Relaxed surfaces of Ta2O5 (Pbam)

Miller indices refer to the conventional cell with roughly a = 6.2 Å, b = 7.3 Å, c = 3.8 Å. A slab's termination, or an adsorbate's site, needn't be the most stable one. Unless it was free, the lattice is the bulk crystal's, which may come from another functional.

A (010) slab (20 O and 8 Ta atoms), relaxed in r2SCAN:
28
Lattice="3.7882 6.2105 0 -3.7882 6.2105 0 0 0 20.8593" pbc="T T F"
O -1.895 4.748 7.232
O 1.893 4.745 7.236
O -0.008 0.611 7.563
O -0.004 6.822 7.563
Ta 0.002 4.935 7.828
Ta 0.003 11.143 7.829
O 0.002 9.349 8.549
O -0.006 3.142 8.553
Ta -0.005 1.435 9.31
Ta -0.004 7.644 9.315
O -1.898 7.559 9.494
O 1.891 7.555 9.5
O -0.002 5.481 9.653
O 0.003 11.689 9.653
O 0.001 2.395 11.222
O -0.002 8.606 11.22
O -1.897 4.466 11.396
O 1.891 4.471 11.393
Ta -0.004 4.55 11.57
Ta -0.004 10.762 11.57
O -0.003 0.057 12.311
O -0.005 6.268 12.308
Ta 0.002 1.842 13.047
Ta 0.001 8.052 13.047
O -0.004 3.729 13.321
O -0.006 9.938 13.32
O -1.895 7.86 13.642
O 1.892 7.86 13.641

A (010) slab with H2O added as an adsorbate (2 H, 21 O and 8 Ta atoms), relaxed in r2SCAN with the first 8 atoms held:
31
Lattice="3.7882 6.2105 0 -3.7882 6.2105 0 0 0 20.8593" pbc="T T F"
O -1.897 4.787 6.041
O 1.891 4.786 6.042
O -0.002 0.639 6.287
O -0.002 6.849 6.287
Ta -0.002 4.949 6.598
Ta -0.002 11.159 6.598
O -0.004 3.133 7.253
O -0.002 9.343 7.253
Ta -0.002 1.446 8.017
Ta -0.004 7.667 8.075
O -1.899 7.554 8.231
O 1.895 7.561 8.271
O -0.008 5.489 8.42
O 0.004 11.689 8.417
O 0.041 2.499 9.862
O -0.033 8.666 9.97
O -1.893 4.447 10.193
O 1.885 4.617 10.21
Ta -0.01 10.664 10.277
Ta -0.014 4.68 10.383
O -3.693 6.258 11.07
O -0.139 6.396 11.089
Ta -0.029 1.851 11.608
Ta 0.096 8.063 12.044
O 0.059 3.744 12.054
O -0.058 9.937 12.106
O 1.982 7.908 12.225
O -2.058 7.874 12.584
H -1.952 7.181 13.251
O -0.023 7.388 13.856
H 0.699 6.906 14.265

A (010) slab with H2O added as an adsorbate (2 H, 21 O and 8 Ta atoms), relaxed in r2SCAN with the first 8 atoms held:
31
Lattice="3.7882 6.2105 0 -3.7882 6.2105 0 0 0 20.8593" pbc="T T F"
O -1.897 4.787 6.041
O 1.891 4.786 6.042
O -0.002 0.639 6.287
O -0.002 6.849 6.287
Ta -0.002 4.949 6.598
Ta -0.002 11.159 6.598
O -0.004 3.133 7.253
O -0.002 9.343 7.253
Ta -0.003 1.443 8.004
Ta -0.004 7.665 8.056
O -0.015 5.495 8.399
O -1.9 7.482 8.39
O 1.895 7.474 8.406
O 0.012 11.691 8.402
O 0.014 2.455 9.869
O -1.888 4.39 10.024
O 1.877 4.487 9.988
O -0.012 8.639 10.007
Ta -0.02 10.661 10.301
Ta -0.017 4.65 10.368
O -3.71 6.206 11.123
O -0.118 6.339 11.107
Ta -0.042 1.831 11.603
O 0.093 3.726 12.039
Ta 0.088 8.054 12.017
O -0.096 9.938 12.115
O 1.976 7.924 12.222
O -2.041 7.841 12.526
H -1.944 7.088 13.129
O -0.02 7.364 13.836
H 0.734 6.941 14.249

A (010) slab with H2O added as an adsorbate (2 H, 21 O and 8 Ta atoms), relaxed in r2SCAN with the first 8 atoms held:
31
Lattice="3.7882 6.2105 0 -3.7882 6.2105 0 0 0 20.8593" pbc="T T F"
O -1.897 4.787 6.041
O 1.891 4.786 6.042
O -0.002 0.639 6.287
O -0.002 6.849 6.287
Ta -0.002 4.949 6.598
Ta -0.002 11.159 6.598
O -0.004 3.133 7.253
O -0.002 9.343 7.253
Ta -0.002 1.442 8.015
Ta -0.002 7.66 8.039
O -0.003 5.494 8.387
O -1.897 7.488 8.394
O 1.893 7.487 8.397
O -0.001 11.702 8.399
O 0.002 2.415 9.938
O -1.901 4.391 9.975
O 1.893 4.394 9.97
O -0.003 8.618 10.004
Ta -0.006 4.579 10.316
Ta -0.007 10.729 10.337
O -0.005 6.292 10.996
O -0.005 0.014 11.13
Ta -0.001 1.854 11.716
Ta 0.009 8.046 11.851
O 0.001 3.784 12.069
O -0.011 9.943 12.108
O -1.944 7.908 12.328
O 1.926 7.912 12.308
H 0.451 5.884 13.492
H -0.994 6.389 13.677
O -0.071 6.678 13.685

A (010) slab with NH3 added as an adsorbate (3 H, 1 N, 20 O and 8 Ta atoms), relaxed in r2SCAN with the first 8 atoms held:
32
Lattice="3.7882 6.2105 0 -3.7882 6.2105 0 0 0 20.8593" pbc="T T F"
O -1.897 4.787 6.041
O 1.891 4.786 6.042
O -0.002 0.639 6.287
O -0.002 6.849 6.287
Ta -0.002 4.949 6.598
Ta -0.002 11.159 6.598
O -0.004 3.133 7.253
O -0.002 9.343 7.253
Ta -0.002 1.442 8.026
Ta -0.003 7.664 8.063
O -1.898 7.564 8.252
O 1.893 7.562 8.252
O -0.002 5.491 8.399
O -0.002 11.698 8.415
O -0.001 2.47 9.918
O -0.003 8.672 9.984
O -1.898 4.513 10.17
O 1.893 4.516 10.171
Ta -0.003 4.617 10.315
Ta -0.003 10.739 10.335
O -0.002 6.372 10.937
O -0.001 0.071 11.106
Ta -0.002 1.885 11.709
Ta -0.004 8.052 11.887
O -0.001 3.824 12.074
O -0.004 9.947 12.113
O -1.949 7.953 12.358
O 1.946 7.955 12.355
H 0.01 5.659 13.28
N 0.003 6.6 13.687
H -0.828 6.676 14.261
H 0.832 6.687 14.264

A (010) slab with NH3 added as an adsorbate (3 H, 1 N, 20 O and 8 Ta atoms), relaxed in r2SCAN with the first 8 atoms held:
32
Lattice="3.7882 6.2105 0 -3.7882 6.2105 0 0 0 20.8593" pbc="T T F"
O -1.897 4.787 6.041
O 1.891 4.786 6.042
O -0.002 0.639 6.287
O -0.002 6.849 6.287
Ta -0.002 4.949 6.598
Ta -0.002 11.159 6.598
O -0.004 3.133 7.253
O -0.002 9.343 7.253
Ta -0.003 1.428 8.021
Ta -0.002 7.684 8.079
O 1.896 7.533 8.214
O -1.903 7.579 8.249
O -0.04 5.501 8.436
O 0.029 11.676 8.418
O -0.05 2.457 9.913
O 0.036 8.591 9.928
O 1.872 4.401 10.087
O -1.883 4.475 10.291
Ta -0.004 4.667 10.277
Ta -0.021 10.507 10.299
O 3.693 6.141 11.087
O 0.096 6.266 11.146
Ta -0.016 1.679 11.605
O -1.944 7.823 12.082
O -0.125 9.893 12.108
O 0.155 3.74 12.181
Ta -0.004 7.965 12.164
O 1.948 8.016 12.154
H 1.001 3.991 12.573
N -0.006 7.421 14.06
H -0.82 7.109 14.568
H 0.824 7.335 14.626

A (010) slab with NH3 added as an adsorbate (3 H, 1 N, 20 O and 8 Ta atoms), relaxed in r2SCAN with the first 8 atoms held:
32
Lattice="3.7882 6.2105 0 -3.7882 6.2105 0 0 0 20.8593" pbc="T T F"
O -1.897 4.787 6.041
O 1.891 4.786 6.042
O -0.002 0.639 6.287
O -0.002 6.849 6.287
Ta -0.002 4.949 6.598
Ta -0.002 11.159 6.598
O -0.004 3.133 7.253
O -0.002 9.343 7.253
Ta -0.003 1.442 8.013
Ta -0.002 7.662 8.041
O -0.001 5.494 8.388
O -1.898 7.487 8.396
O 1.894 7.486 8.397
O -0.002 11.7 8.4
O -0.002 2.422 9.932
O -1.898 4.396 9.974
O 1.896 4.396 9.977
O -0.002 8.622 10.002
Ta -0.001 4.581 10.315
Ta -0.001 10.718 10.338
O -0.001 6.297 10.995
O 0 0.012 11.134
Ta -0.003 1.85 11.705
Ta -0.003 8.035 11.866
O -0.002 3.791 12.068
O 0.002 9.936 12.114
O -1.945 7.928 12.324
O 1.941 7.925 12.328
H -0.001 5.688 13.326
N -0.005 6.628 13.73
H -0.835 6.711 14.302
H 0.824 6.716 14.305

A (010) slab (20 O and 8 Ta atoms), relaxed in r2SCAN with the first 8 atoms held:
28
Lattice="3.7882 6.2105 0 -3.7882 6.2105 0 0 0 20.8593" pbc="T T F"
O -1.897 4.787 6.041
O 1.891 4.786 6.042
O -0.002 0.639 6.287
O -0.002 6.849 6.287
Ta -0.002 4.949 6.598
Ta -0.002 11.159 6.598
O -0.004 3.133 7.253
O -0.002 9.343 7.253
Ta -0.003 1.443 8.022
Ta -0.002 7.654 8.022
O -0.002 5.496 8.394
O -1.896 7.49 8.391
O 1.892 7.49 8.392
O -0.001 11.706 8.394
O -0.002 2.394 9.969
O -1.895 4.386 9.973
O 1.893 4.388 9.974
O -0.003 8.605 9.969
Ta -0.001 4.551 10.344
Ta -0.001 10.761 10.344
O 0.001 0.032 11.106
O -0.003 6.243 11.105
Ta -0.003 1.846 11.764
Ta -0.003 8.057 11.765
O -0.001 3.746 12.077
O 0 9.957 12.078
O -1.896 7.893 12.321
O 1.892 7.892 12.319
